Relaxed crystal structures

CaCd3O4 (Imm2), relaxed in r2SCAN:
{"group": "Imm2", "cell": {"a": 3.917, "b": 9.449, "c": 6.715}, "sites": [["Ca", "2a", 0, 0, 0], ["Cd", "2b", 0, 0.5, 0.0042], ["Cd", "4d", 0, 0.2488, 0.3375], ["O", "2a", 0, 0, 0.3397], ["O", "2b", 0, 0.5, 0.3349], ["O", "4d", 0, 0.2497, 0.0023]]}

CdO (P63mc), relaxed in r2SCAN:
{"group": "P6_3mc", "cell": {"a": 3.653, "c": 5.625}, "sites": [["Cd", "2b", "1/3", "2/3", 0], ["O", "2b", "1/3", "2/3", 0.3948]]}

SrCd3O4 (Imm2), relaxed in r2SCAN:
{"group": "Imm2", "cell": {"a": 3.999, "b": 9.614, "c": 6.831}, "sites": [["Sr", "2a", 0, 0, 0], ["Cd", "2b", 0, 0.5, 0.0025], ["Cd", "4d", 0, 0.2471, 0.3373], ["O", "2a", 0, 0, 0.3521], ["O", "2b", 0, 0.5, 0.3229], ["O", "4d", 0, 0.2567, 0.0013]]}

SrZn3O4 (Cm), relaxed in r2SCAN:
{"group": "Cm", "cell": {"a": 11.979, "b": 3.401, "c": 5.49, "beta": 103.72}, "sites": [["Sr", "2a", 0, 0, 0], ["Zn", "2a", 0.2631, 0, 0.8278], ["Zn", "2a", 0.6105, 0, 0.5079], ["Zn", "2a", 0.802, 0, 0.308], ["O", "2a", 0.0951, 0, 0.6594], ["O", "2a", 0.362, 0, 0.171], ["O", "2a", 0.6344, 0, 0.1769], ["O", "2a", 0.8058, 0, 0.6745]]}
